Relaxed structures from a DFT study of an adlayer of acac on Ni/Si-terminated NiSi(010) (axes b < a < c)

They can include metastable forms and reference structures, such as a clean host or a free molecule. Learned potentials proposed many of the starting structures, and made any amorphous part.

A slab (C20H28Ni60O8Si60), relaxed in rev-vdW-DF2 with the first 48 atoms held:
176
Lattice="15.2252 0 0 -4.7476 11.3801 0 0 0 27.5" pbc="T T F"
Ni 6.304 1.151 6
Ni 13.917 1.151 6
Ni 0.941 2.584 6
Ni 8.554 2.584 6
Si 3.21 2.788 6
Si 10.822 2.788 6
Si -1.292 3.429 6
Si 6.32 3.429 6
Ni 2.184 4.944 6
Ni 9.797 4.944 6
Ni 4.434 6.378 6
Ni 12.046 6.378 6
Si -0.91 6.582 6
Si 6.702 6.582 6
Si 2.2 7.222 6
Si 9.813 7.222 6
Ni -1.936 8.738 6
Ni 5.677 8.738 6
Ni 0.314 10.171 6
Ni 7.926 10.171 6
Si 2.582 10.375 6
Si 10.195 10.375 6
Si -1.92 11.015 6
Si 5.693 11.015 6
Si 4.785 0.365 7.682
Si 12.397 0.365 7.682
Si 0.283 1.005 7.682
Si 7.895 1.005 7.682
Ni 2.552 1.209 7.682
Ni 10.164 1.209 7.682
Ni 4.801 2.643 7.682
Ni 12.414 2.643 7.682
Si 0.665 4.158 7.682
Si 8.277 4.158 7.682
Si 3.775 4.798 7.682
Si 11.388 4.798 7.682
Ni -1.569 5.003 7.682
Ni 6.044 5.003 7.682
Ni 0.681 6.436 7.682
Ni 8.294 6.436 7.682
Si 4.157 7.952 7.682
Si 11.77 7.952 7.682
Si -0.345 8.592 7.682
Si 7.268 8.592 7.682
Ni 1.924 8.796 7.682
Ni 9.537 8.796 7.682
Ni -3.439 10.229 7.682
Ni 4.174 10.229 7.682
Ni 13.915 1.163 9.345
Si 10.804 2.801 9.326
Si -1.264 3.447 9.346
Si -0.923 6.593 9.342
Si 6.68 6.579 9.323
Si 2.2 7.197 9.334
Si 9.835 7.214 9.336
Si 2.585 10.383 9.345
Si 10.171 10.398 9.328
Si -1.897 11.017 9.341
Ni 6.285 1.127 9.4
Ni 0.926 2.572 9.373
Ni 8.547 2.578 9.365
Si 3.211 2.771 9.369
Si 6.3 3.406 9.355
Ni 2.177 4.906 9.389
Ni 9.796 4.936 9.363
Ni 4.418 6.368 9.37
Ni 12.045 6.364 9.38
Ni -1.932 8.732 9.379
Ni 5.664 8.734 9.376
Ni 0.309 10.166 9.355
Ni 7.923 10.161 9.367
Si 5.703 11.015 9.351
Ni -3.452 10.27 10.949
Si 12.405 0.424 10.994
Si 7.985 0.965 10.976
Ni 2.527 1.207 11.043
Ni 12.429 2.682 10.953
Si 8.222 4.198 10.994
Si 3.847 4.755 11.007
Si 11.434 4.767 11.045
Ni 6.069 5.002 11.033
Ni 0.672 6.44 10.979
Ni 8.303 6.438 10.964
Si 4.077 7.997 11.01
Si 11.722 7.985 11.011
Si 7.33 8.489 10.974
Si -0.28 8.59 11.049
Ni 1.934 8.813 10.999
Ni 9.589 8.756 11.039
Si 4.686 0.335 11.094
Si 0.25 1.026 11.104
Ni 10.243 1.212 11.051
Ni 4.793 2.644 11.102
Si 0.607 4.134 11.088
Ni -1.533 5.017 11.063
Ni 4.191 10.264 11.057
Ni 6.326 1.102 12.395
Ni 8.574 2.555 12.411
Ni 2.201 4.887 12.419
Ni -1.973 8.7 12.421
Ni 5.672 8.698 12.397
Ni 7.948 10.097 12.363
Ni 9.755 4.889 12.459
Ni 4.363 6.39 12.472
Ni 11.963 6.396 12.539
Si 2.525 10.413 12.595
Si 10.162 10.42 12.586
Si 5.845 10.932 12.626
Ni 13.786 1.088 12.656
Ni 0.845 2.544 12.749
Si 3.14 2.799 12.656
Si 10.824 2.879 12.692
Si 6.428 3.347 12.651
Si -1.311 3.377 12.668
Si 6.652 6.63 12.651
Si -0.95 6.674 12.682
Si 9.74 7.137 12.726
Si 2.175 7.164 12.657
Ni 0.228 10.153 12.732
Si -1.986 10.952 12.702
O 13.031 3.888 14.03
O -0.049 6.629 14.12
O 8.836 7.486 14.127
O -4.285 10.364 14.071
O 10.757 0.256 14.205
O 6.26 4.032 14.207
O 2.763 9.918 14.21
O 3.316 2.264 14.277
C 11.995 2.909 14.306
C 1.083 7.528 14.283
C -3.15 11.233 14.308
C 7.651 6.654 14.354
C 1.12 1.266 14.502
C 12.696 1.596 14.542
C 0.575 8.934 14.486
C 12.051 0.378 14.633
C 1.956 2.367 14.64
C 1.413 10.038 14.611
H 7.907 9.683 14.803
H 6.167 0.778 14.989
C 7.393 4.195 14.976
C 8.09 5.351 14.95
H 6.341 8.296 14.99
H -0.367 8.971 15.042
H 0.177 1.327 15.054
H 2.019 4.451 15.072
H 13.577 1.696 15.189
H 8.04 2.161 15.222
H 10.826 4.361 15.398
H 2.352 6.173 15.446
C 6.757 7.357 15.386
C 7.864 10.607 15.401
C 1.644 3.527 15.528
H -2.216 9.697 15.529
C 1.179 11.215 15.504
C 11.279 3.374 15.564
H 8.944 5.44 15.629
H 5.914 6.694 15.633
C 1.848 7.14 15.551
C -2.55 10.741 15.622
H 0.564 3.637 15.702
H 2.622 7.895 15.749
H 10.497 2.653 15.838
C 7.72 3.022 15.838
H 8.88 10.82 15.756
H 3.035 0 15.926
H 0.147 11.262 15.86
H 7.329 7.567 16.306
H 7.198 10.406 16.259
H 6.814 2.712 16.384
H 12.002 3.453 16.393
H 1.157 7.091 16.409
H -3.322 10.779 16.409
H 1.857 11.126 16.373
H 2.163 3.392 16.495
H 8.509 3.26 16.56

A slab (C25H35Ni60O10Si60), relaxed in rev-vdW-DF2 with the first 48 atoms held:
190
Lattice="15.2252 0 0 -4.7476 11.3801 0 0 0 27.5" pbc="T T F"
Ni 6.304 1.151 6
Ni 13.917 1.151 6
Ni 0.941 2.584 6
Ni 8.554 2.584 6
Si 3.21 2.788 6
Si 10.822 2.788 6
Si -1.292 3.429 6
Si 6.32 3.429 6
Ni 2.184 4.944 6
Ni 9.797 4.944 6
Ni 4.434 6.378 6
Ni 12.046 6.378 6
Si -0.91 6.582 6
Si 6.702 6.582 6
Si 2.2 7.222 6
Si 9.813 7.222 6
Ni -1.936 8.738 6
Ni 5.677 8.738 6
Ni 0.314 10.171 6
Ni 7.926 10.171 6
Si 2.582 10.375 6
Si 10.195 10.375 6
Si -1.92 11.015 6
Si 5.693 11.015 6
Si 4.785 0.365 7.682
Si 12.397 0.365 7.682
Si 0.283 1.005 7.682
Si 7.895 1.005 7.682
Ni 2.552 1.209 7.682
Ni 10.164 1.209 7.682
Ni 4.801 2.643 7.682
Ni 12.414 2.643 7.682
Si 0.665 4.158 7.682
Si 8.277 4.158 7.682
Si 3.775 4.798 7.682
Si 11.388 4.798 7.682
Ni -1.569 5.003 7.682
Ni 6.044 5.003 7.682
Ni 0.681 6.436 7.682
Ni 8.294 6.436 7.682
Si 4.157 7.952 7.682
Si 11.77 7.952 7.682
Si -0.345 8.592 7.682
Si 7.268 8.592 7.682
Ni 1.924 8.796 7.682
Ni 9.537 8.796 7.682
Ni -3.439 10.229 7.682
Ni 4.174 10.229 7.682
Ni 13.909 1.159 9.336
Si 10.792 2.792 9.318
Si -1.257 3.437 9.332
Si -0.91 6.602 9.342
Si 6.696 6.562 9.343
Si 2.214 7.202 9.341
Si 9.826 7.216 9.335
Si 10.17 10.399 9.324
Si -1.9 11.02 9.34
Ni 6.287 1.124 9.408
Ni 0.933 2.573 9.365
Ni 8.532 2.575 9.372
Si 3.213 2.791 9.369
Si 6.283 3.412 9.372
Ni 2.188 4.917 9.402
Ni 9.788 4.941 9.371
Ni 4.43 6.362 9.36
Ni 12.053 6.371 9.365
Ni -1.928 8.741 9.371
Ni 5.65 8.711 9.392
Ni 0.316 10.167 9.357
Ni 7.92 10.164 9.365
Si 2.589 10.364 9.363
Si 5.683 10.996 9.355
Ni 12.43 2.666 10.937
Si 7.336 8.523 10.949
Si 12.387 0.422 10.986
Si 7.979 0.949 10.995
Ni 2.51 1.211 11.031
Ni 10.218 1.212 11.045
Si 8.212 4.205 10.987
Si 11.463 4.735 10.985
Ni -1.514 5.005 11.027
Ni 0.688 6.452 10.99
Ni 8.315 6.462 11.042
Si 11.729 8.005 10.986
Si -0.269 8.605 11.041
Ni 1.952 8.78 11.043
Ni 9.589 8.772 11.039
Ni -3.462 10.286 10.955
Si 4.674 0.346 11.088
Si 0.232 1.026 11.09
Ni 4.771 2.657 11.101
Si 0.614 4.144 11.07
Si 3.839 4.84 11.074
Ni 6.05 5.01 11.088
Si 4.073 7.883 11.098
Ni 4.169 10.218 11.079
Ni 6.315 1.098 12.395
Ni 8.541 2.584 12.429
Ni 9.791 4.914 12.384
Ni 12.04 6.356 12.428
Ni -1.969 8.724 12.395
Ni 5.683 8.693 12.382
Ni 7.935 10.107 12.366
Ni 2.165 4.908 12.45
Ni 13.771 1.096 12.64
Si 3.083 2.809 12.612
Si 6.673 6.642 12.59
Si -0.949 6.684 12.629
Si 2.507 10.399 12.619
Si 10.146 10.433 12.598
Si 5.823 10.934 12.612
Ni 0.797 2.556 12.726
Si 10.801 2.884 12.656
Si 6.402 3.347 12.67
Si -1.355 3.393 12.665
Si 9.917 7.152 12.675
Ni 0.205 10.174 12.739
Si -2.006 10.971 12.712
Ni 4.355 6.375 12.844
Si 2.124 7.17 12.762
O 12.98 3.874 14.038
O -0.156 6.653 14.113
O -4.29 10.373 14.081
O 10.696 0.227 14.208
O 9.51 7.684 14.247
O 2.71 9.879 14.236
O 3.234 2.309 14.253
C 11.923 2.905 14.289
O 6.861 6.431 14.266
C 0.953 7.552 14.35
C -3.179 11.274 14.312
O 6.092 3.678 14.352
C 1.048 1.295 14.464
C 0.471 8.979 14.486
C 12.608 1.594 14.577
C 1.859 2.419 14.58
C 5.504 6.696 14.555
C 1.352 10.055 14.606
C 11.977 0.373 14.661
H -3.219 7.851 14.681
H 5.766 8.825 14.775
H 7.781 9.667 14.818
C 4.706 5.564 14.938
H 0.101 1.342 15.009
H 1.926 4.506 14.99
H 6.352 0.766 15.053
C 5.222 4.265 15.127
H -0.462 9.038 15.055
H 13.495 1.703 15.215
H 10.717 4.404 15.274
C 5.289 7.986 15.305
C 1.5 3.595 15.433
C 10.11 7.388 15.428
H 4.226 8.225 15.415
C 7.799 10.595 15.418
C 11.126 3.405 15.49
H 0.412 3.73 15.51
C 1.158 11.242 15.5
H 3.865 5.811 15.586
C 11.463 7.47 15.553
H -2.179 9.836 15.634
H 4.847 0.044 15.705
H 10.294 2.716 15.705
C 1.514 7.187 15.728
H 8.837 10.782 15.721
C -2.58 10.857 15.653
H 1.884 6.159 15.757
H 2.956 0.18 15.951
H 2.325 7.873 16.005
H 4.679 2.465 16.158
H 8.637 6.085 16.26
H 5.755 7.904 16.305
H 7.172 10.419 16.311
H 1.918 3.468 16.449
C 4.922 3.511 16.382
H 11.781 3.472 16.375
H 8.284 7.801 16.42
H -3.373 10.886 16.422
C 9.097 7.064 16.479
H 0.701 7.279 16.466
H 1.68 11.045 16.455
C -2.9 7.241 16.707
O -1.761 7.728 16.714
H 5.838 3.522 16.999
H 4.115 3.978 16.958
H 9.511 7.062 17.49
H 11.196 5.596 17.628
C 11.894 6.399 17.896
H -2.428 5.973 18.351
H 11.413 7.039 18.653

A slab (C25H35Ni60O10Si60), relaxed in rev-vdW-DF2 with the first 48 atoms held:
190
Lattice="15.2252 0 0 -4.7476 11.3801 0 0 0 27.5" pbc="T T F"
Ni 6.304 1.151 6
Ni 13.917 1.151 6
Ni 0.941 2.584 6
Ni 8.554 2.584 6
Si 3.21 2.788 6
Si 10.822 2.788 6
Si -1.292 3.429 6
Si 6.32 3.429 6
Ni 2.184 4.944 6
Ni 9.797 4.944 6
Ni 4.434 6.378 6
Ni 12.046 6.378 6
Si -0.91 6.582 6
Si 6.702 6.582 6
Si 2.2 7.222 6
Si 9.813 7.222 6
Ni -1.936 8.738 6
Ni 5.677 8.738 6
Ni 0.314 10.171 6
Ni 7.926 10.171 6
Si 2.582 10.375 6
Si 10.195 10.375 6
Si -1.92 11.015 6
Si 5.693 11.015 6
Si 4.785 0.365 7.682
Si 12.397 0.365 7.682
Si 0.283 1.005 7.682
Si 7.895 1.005 7.682
Ni 2.552 1.209 7.682
Ni 10.164 1.209 7.682
Ni 4.801 2.643 7.682
Ni 12.414 2.643 7.682
Si 0.665 4.158 7.682
Si 8.277 4.158 7.682
Si 3.775 4.798 7.682
Si 11.388 4.798 7.682
Ni -1.569 5.003 7.682
Ni 6.044 5.003 7.682
Ni 0.681 6.436 7.682
Ni 8.294 6.436 7.682
Si 4.157 7.952 7.682
Si 11.77 7.952 7.682
Si -0.345 8.592 7.682
Si 7.268 8.592 7.682
Ni 1.924 8.796 7.682
Ni 9.537 8.796 7.682
Ni -3.439 10.229 7.682
Ni 4.174 10.229 7.682
Ni 13.913 1.153 9.349
Si 10.799 2.814 9.323
Ni 12.044 6.358 9.34
Si -0.927 6.59 9.33
Si 6.707 6.576 9.341
Si 2.214 7.196 9.322
Ni 0.303 10.17 9.348
Si 2.579 10.398 9.331
Ni 6.279 1.13 9.399
Ni 0.91 2.571 9.377
Ni 8.545 2.584 9.368
Si 3.199 2.76 9.363
Si -1.281 3.45 9.353
Si 6.306 3.405 9.351
Ni 2.171 4.904 9.38
Ni 9.788 4.952 9.374
Ni 4.433 6.368 9.366
Si 9.811 7.235 9.381
Ni -1.937 8.729 9.375
Ni 5.685 8.737 9.374
Ni 7.93 10.159 9.383
Si 10.175 10.364 9.356
Si -1.915 11.012 9.351
Si 5.703 11.019 9.35
Si 12.396 0.432 10.998
Si 7.975 0.98 10.979
Ni 2.513 1.197 11.049
Ni 10.23 1.226 11.041
Ni 12.414 2.698 10.954
Si 8.237 4.205 11.015
Si 3.843 4.728 10.981
Ni 6.066 4.993 11.028
Ni 0.68 6.44 10.955
Ni 8.302 6.448 11.033
Si 11.759 7.917 11.002
Si 4.078 8.016 10.976
Si 7.344 8.498 10.992
Si -0.267 8.597 11.029
Ni 1.939 8.829 10.979
Ni -3.463 10.238 10.984
Ni 4.185 10.281 11.042
Si 4.674 0.323 11.094
Si 0.241 1.014 11.111
Ni 4.787 2.63 11.087
Si 0.589 4.137 11.077
Si 11.412 4.804 11.059
Ni -1.556 5.042 11.082
Ni 9.637 8.685 11.219
Ni 6.311 1.097 12.389
Ni 8.55 2.565 12.434
Ni 2.192 4.898 12.387
Ni 4.321 6.382 12.414
Ni -1.937 8.695 12.404
Ni 5.651 8.709 12.379
Ni 7.936 10.107 12.384
Ni 9.757 4.968 12.492
Si 3.128 2.81 12.638
Ni 12.09 6.338 12.635
Si 6.559 6.61 12.636
Si 2.179 7.184 12.623
Si 2.522 10.422 12.588
Si 10.156 10.44 12.628
Si 5.825 10.941 12.615
Ni 13.77 1.096 12.658
Ni 0.825 2.562 12.743
Si 10.792 2.907 12.663
Si 6.395 3.338 12.655
Si -1.337 3.384 12.681
Si -0.856 6.685 12.673
Ni 0.228 10.153 12.746
Si -1.988 10.948 12.719
Si 9.588 7.218 13.03
O 12.987 3.886 14.044
O 0.02 6.626 14.13
O 11.041 7.385 14.053
O -4.278 10.422 14.107
O 10.679 0.273 14.193
O 6.119 3.951 14.218
O 2.781 9.944 14.203
O 3.311 2.318 14.27
C 11.933 2.913 14.289
C 1.148 7.541 14.274
O 8.483 7.518 14.274
C -3.137 11.283 14.323
C 7.339 6.638 14.425
C 1.126 1.313 14.509
C 12.623 1.598 14.55
C 0.613 8.933 14.499
C 1.957 2.417 14.641
C 1.437 10.045 14.628
C 11.955 0.395 14.663
H 5.968 8.28 14.921
H 7.737 9.689 14.911
H 6.066 0.785 15.018
H 1.924 4.517 15.023
H 0.182 1.369 15.06
C 7.19 4.177 15.057
C 7.802 5.375 15.084
H -2.347 6.019 15.068
H -0.323 8.946 15.067
H 13.499 1.697 15.205
H 7.915 2.175 15.309
H 10.685 4.345 15.341
H 2.468 6.199 15.402
C 6.33 7.331 15.353
C 11.309 7.374 15.405
C 11.149 3.363 15.514
C 1.631 3.582 15.515
H 5.461 6.671 15.501
C 1.967 7.168 15.513
C 7.72 10.635 15.477
C 1.199 11.204 15.542
H -2.172 9.772 15.562
C -2.505 10.819 15.633
H 10.361 2.628 15.73
H 0.558 3.628 15.744
H 2.749 7.926 15.659
H 10.079 9.079 15.748
H 8.615 5.509 15.806
C 12.369 6.632 15.815
H 3.09 0.086 15.887
C 7.552 3.019 15.924
H 8.73 10.841 15.851
H 0.203 11.166 15.993
H 6.793 7.533 16.334
C 10.439 8.198 16.286
H 7.035 10.486 16.331
H 1.956 11.162 16.344
H 11.815 3.437 16.39
H 1.324 7.142 16.409
H -3.247 10.883 16.447
H 6.657 2.668 16.462
H 2.204 3.498 16.457
H -0.476 5.647 16.485
H 9.563 7.615 16.611
H 8.324 3.292 16.653
C -2.323 6.547 17.18
H 11.007 8.472 17.183
H -1.562 4.546 17.343
C -1.166 5.576 17.337
O -2.746 7.178 18.151
H -0.649 5.759 18.286

A slab (C25H35Ni60O10Si60), relaxed in rev-vdW-DF2 with the first 48 atoms held:
190
Lattice="15.2252 0 0 -4.7476 11.3801 0 0 0 27.5" pbc="T T F"
Ni 6.304 1.151 6
Ni 13.917 1.151 6
Ni 0.941 2.584 6
Ni 8.554 2.584 6
Si 3.21 2.788 6
Si 10.822 2.788 6
Si -1.292 3.429 6
Si 6.32 3.429 6
Ni 2.184 4.944 6
Ni 9.797 4.944 6
Ni 4.434 6.378 6
Ni 12.046 6.378 6
Si -0.91 6.582 6
Si 6.702 6.582 6
Si 2.2 7.222 6
Si 9.813 7.222 6
Ni -1.936 8.738 6
Ni 5.677 8.738 6
Ni 0.314 10.171 6
Ni 7.926 10.171 6
Si 2.582 10.375 6
Si 10.195 10.375 6
Si -1.92 11.015 6
Si 5.693 11.015 6
Si 4.785 0.365 7.682
Si 12.397 0.365 7.682
Si 0.283 1.005 7.682
Si 7.895 1.005 7.682
Ni 2.552 1.209 7.682
Ni 10.164 1.209 7.682
Ni 4.801 2.643 7.682
Ni 12.414 2.643 7.682
Si 0.665 4.158 7.682
Si 8.277 4.158 7.682
Si 3.775 4.798 7.682
Si 11.388 4.798 7.682
Ni -1.569 5.003 7.682
Ni 6.044 5.003 7.682
Ni 0.681 6.436 7.682
Ni 8.294 6.436 7.682
Si 4.157 7.952 7.682
Si 11.77 7.952 7.682
Si -0.345 8.592 7.682
Si 7.268 8.592 7.682
Ni 1.924 8.796 7.682
Ni 9.537 8.796 7.682
Ni -3.439 10.229 7.682
Ni 4.174 10.229 7.682
Ni 13.909 1.159 9.336
Si 10.792 2.792 9.318
Si -1.257 3.437 9.332
Si -0.91 6.602 9.341
Si 6.697 6.562 9.344
Si 2.214 7.202 9.341
Si 9.826 7.216 9.336
Si 10.17 10.398 9.324
Si -1.9 11.02 9.34
Ni 6.287 1.124 9.408
Ni 0.933 2.573 9.365
Ni 8.532 2.575 9.373
Si 3.214 2.791 9.369
Si 6.282 3.413 9.372
Ni 2.188 4.917 9.403
Ni 9.788 4.941 9.372
Ni 4.43 6.362 9.36
Ni 12.053 6.371 9.365
Ni -1.928 8.741 9.371
Ni 5.651 8.711 9.392
Ni 0.315 10.167 9.357
Ni 7.921 10.164 9.364
Si 2.589 10.364 9.363
Si 5.683 10.995 9.355
Ni 12.43 2.666 10.937
Si 7.337 8.523 10.949
Si 12.387 0.422 10.986
Si 7.979 0.949 10.995
Ni 2.51 1.211 11.031
Ni 10.218 1.212 11.045
Si 8.212 4.206 10.987
Si 11.463 4.735 10.985
Ni -1.515 5.006 11.027
Ni 0.688 6.452 10.99
Ni 8.315 6.462 11.043
Si 11.729 8.004 10.986
Si -0.269 8.606 11.041
Ni 1.951 8.781 11.044
Ni 9.59 8.772 11.04
Ni -3.462 10.286 10.955
Si 4.674 0.346 11.088
Si 0.232 1.026 11.09
Ni 4.771 2.657 11.101
Si 0.614 4.144 11.07
Si 3.839 4.84 11.074
Ni 6.05 5.01 11.088
Si 4.072 7.883 11.098
Ni 4.169 10.218 11.079
Ni 6.314 1.098 12.396
Ni 8.541 2.584 12.43
Ni 2.165 4.908 12.45
Ni 9.792 4.914 12.385
Ni 12.04 6.355 12.43
Ni -1.969 8.725 12.395
Ni 5.683 8.693 12.381
Ni 7.935 10.107 12.367
Ni 13.77 1.096 12.64
Si 3.083 2.81 12.612
Si 6.673 6.642 12.591
Si -0.949 6.684 12.629
Si 2.507 10.399 12.619
Si 10.146 10.433 12.598
Si 5.823 10.934 12.612
Ni 0.797 2.556 12.726
Si 10.8 2.884 12.656
Si 6.401 3.347 12.67
Si -1.355 3.393 12.664
Si 9.917 7.152 12.676
Ni 0.205 10.174 12.739
Si -2.006 10.972 12.712
Ni 4.355 6.376 12.845
Si 2.123 7.17 12.762
O 12.98 3.873 14.038
O -0.158 6.654 14.113
O -4.291 10.374 14.082
O 10.696 0.227 14.207
O 2.711 9.879 14.236
O 3.234 2.312 14.254
C 11.923 2.903 14.289
O 6.86 6.432 14.267
O 9.513 7.683 14.25
C -3.178 11.275 14.312
O 6.09 3.679 14.352
C 0.952 7.553 14.35
C 1.048 1.297 14.464
C 0.471 8.979 14.486
C 12.61 1.593 14.574
C 1.859 2.421 14.58
C 5.503 6.698 14.555
C 1.352 10.055 14.607
C 11.979 0.372 14.658
H -3.216 7.851 14.682
H 5.767 8.825 14.78
H 7.78 9.664 14.819
C 4.704 5.565 14.937
H 0.101 1.343 15.009
H 1.923 4.508 14.989
H 6.356 0.764 15.056
C 5.22 4.266 15.126
H -0.462 9.04 15.055
H 13.497 1.701 15.212
H 10.718 4.401 15.276
C 5.288 7.986 15.306
C 1.498 3.597 15.432
C 10.114 7.383 15.429
H 4.225 8.227 15.415
C 7.799 10.594 15.417
C 11.128 3.401 15.491
H 0.409 3.73 15.508
C 1.16 11.241 15.501
H 3.862 5.811 15.585
C 11.467 7.466 15.553
H -2.179 9.837 15.633
H 4.849 0.044 15.707
H 10.296 2.712 15.706
C 1.512 7.187 15.728
H 8.838 10.78 15.719
C -2.579 10.859 15.653
H 1.882 6.158 15.758
H 2.959 0.181 15.949
H 2.324 7.873 16.006
H 4.684 2.465 16.16
H 8.636 6.08 16.251
H 5.752 7.902 16.308
H 7.174 10.421 16.311
H 1.915 3.471 16.448
C 4.918 3.513 16.382
H 11.784 3.467 16.375
H 8.294 7.796 16.432
H -3.37 10.888 16.423
C 9.103 7.054 16.48
H 0.699 7.28 16.466
H 1.682 11.043 16.456
C -2.895 7.234 16.705
O -1.758 7.726 16.714
H 5.831 3.533 17.004
H 4.105 3.976 16.952
H 9.52 7.04 17.489
H 11.206 5.582 17.618
C 11.905 6.382 17.889
H -2.415 5.954 18.335
H 11.428 7.017 18.653

A slab (C25H35Ni60O10Si60), relaxed in rev-vdW-DF2 with the first 48 atoms held:
190
Lattice="15.2252 0 0 -4.7476 11.3801 0 0 0 27.5" pbc="T T F"
Ni 6.304 1.151 6
Ni 13.917 1.151 6
Ni 0.941 2.584 6
Ni 8.554 2.584 6
Si 3.21 2.788 6
Si 10.822 2.788 6
Si -1.292 3.429 6
Si 6.32 3.429 6
Ni 2.184 4.944 6
Ni 9.797 4.944 6
Ni 4.434 6.378 6
Ni 12.046 6.378 6
Si -0.91 6.582 6
Si 6.702 6.582 6
Si 2.2 7.222 6
Si 9.813 7.222 6
Ni -1.936 8.738 6
Ni 5.677 8.738 6
Ni 0.314 10.171 6
Ni 7.926 10.171 6
Si 2.582 10.375 6
Si 10.195 10.375 6
Si -1.92 11.015 6
Si 5.693 11.015 6
Si 4.785 0.365 7.682
Si 12.397 0.365 7.682
Si 0.283 1.005 7.682
Si 7.895 1.005 7.682
Ni 2.552 1.209 7.682
Ni 10.164 1.209 7.682
Ni 4.801 2.643 7.682
Ni 12.414 2.643 7.682
Si 0.665 4.158 7.682
Si 8.277 4.158 7.682
Si 3.775 4.798 7.682
Si 11.388 4.798 7.682
Ni -1.569 5.003 7.682
Ni 6.044 5.003 7.682
Ni 0.681 6.436 7.682
Ni 8.294 6.436 7.682
Si 4.157 7.952 7.682
Si 11.77 7.952 7.682
Si -0.345 8.592 7.682
Si 7.268 8.592 7.682
Ni 1.924 8.796 7.682
Ni 9.537 8.796 7.682
Ni -3.439 10.229 7.682
Ni 4.174 10.229 7.682
Ni 13.913 1.152 9.342
Si 10.797 2.795 9.321
Si -1.258 3.43 9.332
Si -0.93 6.6 9.33
Si 2.215 7.193 9.323
Ni 0.307 10.17 9.349
Si 2.582 10.396 9.341
Si 10.179 10.389 9.338
Si -1.906 11.019 9.346
Ni 6.282 1.134 9.404
Ni 0.932 2.56 9.362
Ni 8.539 2.585 9.37
Si 3.214 2.756 9.365
Si 6.287 3.418 9.379
Ni 2.181 4.901 9.378
Ni 9.784 4.947 9.383
Ni 4.437 6.364 9.38
Ni 12.04 6.372 9.369
Si 6.71 6.552 9.37
Si 9.805 7.219 9.36
Ni -1.936 8.739 9.373
Ni 5.674 8.732 9.378
Ni 7.929 10.165 9.369
Si 5.698 11.015 9.351
Ni 12.43 2.669 10.945
Ni 0.682 6.438 10.946
Si 12.394 0.423 10.994
Si 7.974 0.984 10.992
Si 8.216 4.203 11.004
Si 3.837 4.731 10.99
Si 11.461 4.742 10.994
Ni -1.514 4.998 11.029
Si 4.073 8.009 10.987
Si 11.734 7.996 11.007
Si 7.335 8.529 10.969
Si -0.275 8.592 11.033
Ni 1.934 8.818 10.984
Ni -3.455 10.276 10.974
Si 4.681 0.321 11.095
Si 0.24 1.028 11.106
Ni 2.519 1.201 11.053
Ni 10.223 1.222 11.053
Ni 4.785 2.624 11.108
Si 0.604 4.124 11.06
Ni 6.059 4.979 11.123
Ni 8.287 6.466 11.111
Ni 9.592 8.768 11.07
Ni 4.183 10.274 11.055
Ni 6.317 1.079 12.407
Ni 2.183 4.897 12.392
Ni 9.794 4.912 12.4
Ni 4.309 6.382 12.437
Ni -1.949 8.699 12.42
Ni 5.66 8.711 12.391
Ni 7.936 10.113 12.386
Ni 8.544 2.583 12.458
Ni 12.057 6.349 12.452
Si 3.1 2.811 12.636
Si -0.912 6.658 12.639
Si 6.571 6.654 12.638
Si 2.159 7.175 12.647
Si 2.522 10.393 12.6
Si 10.154 10.438 12.617
Si 5.825 10.944 12.624
Ni 13.773 1.099 12.655
Ni 0.812 2.561 12.747
Si 10.807 2.888 12.665
Si 6.398 3.32 12.732
Si -1.345 3.395 12.677
Si 9.923 7.144 12.707
Ni 0.225 10.146 12.743
Si -1.989 10.952 12.723
O 12.984 3.885 14.045
O -0.042 6.583 14.084
O -4.275 10.384 14.1
O 10.704 0.254 14.212
O 2.763 9.844 14.198
O 3.262 2.331 14.28
C 11.936 2.908 14.296
O 6.884 6.292 14.312
C 1.066 7.504 14.273
O 9.553 7.648 14.305
C -3.154 11.278 14.321
O 6.144 3.542 14.441
C 1.079 1.302 14.482
C 0.548 8.904 14.479
C 11.995 0.381 14.646
C 12.632 1.6 14.567
C 1.888 2.426 14.614
C 1.409 9.991 14.597
H -3.165 7.886 14.665
H 5.344 8.445 14.742
H 7.718 9.66 14.827
H 0.133 1.344 15.03
H 6.356 0.695 15.07
H 1.921 4.511 15.057
H -0.379 8.929 15.059
H 13.52 1.705 15.206
C 5.904 6.439 15.206
H 10.725 4.388 15.3
H 2.402 6.205 15.432
C 7.807 10.599 15.404
C 11.14 3.389 15.503
C 1.546 3.581 15.499
C 5.587 3.981 15.53
C 10.206 7.334 15.452
C 11.559 7.457 15.54
C 1.218 11.149 15.521
H 0.461 3.683 15.643
C 1.803 7.115 15.56
C 5.569 7.822 15.636
H -2.122 9.84 15.618
H 10.312 2.693 15.711
H 8.865 10.749 15.653
C -2.536 10.856 15.653
C 5.325 5.335 15.806
H 2.489 7.926 15.837
H 0.164 11.283 15.784
H 2.998 0.185 15.941
H 4.628 2.177 16.119
H 6.441 8.286 16.119
H 8.756 5.987 16.258
H 4.713 7.848 16.318
H 7.218 10.478 16.331
H 11.796 3.447 16.388
H 1.067 6.966 16.367
H -3.317 10.872 16.434
H 1.794 10.954 16.446
H 2.032 3.447 16.485
C 9.245 6.939 16.528
C 5.276 2.946 16.56
O -1.63 7.725 16.635
H 8.452 7.699 16.581
H 4.681 5.529 16.665
C -2.756 7.212 16.655
H 6.213 2.455 16.871
H 4.796 3.386 17.442
H 9.71 6.848 17.512
H 11.432 5.504 17.57
C 12.108 6.326 17.835
H -2.184 5.923 18.247
H 11.631 6.93 18.624
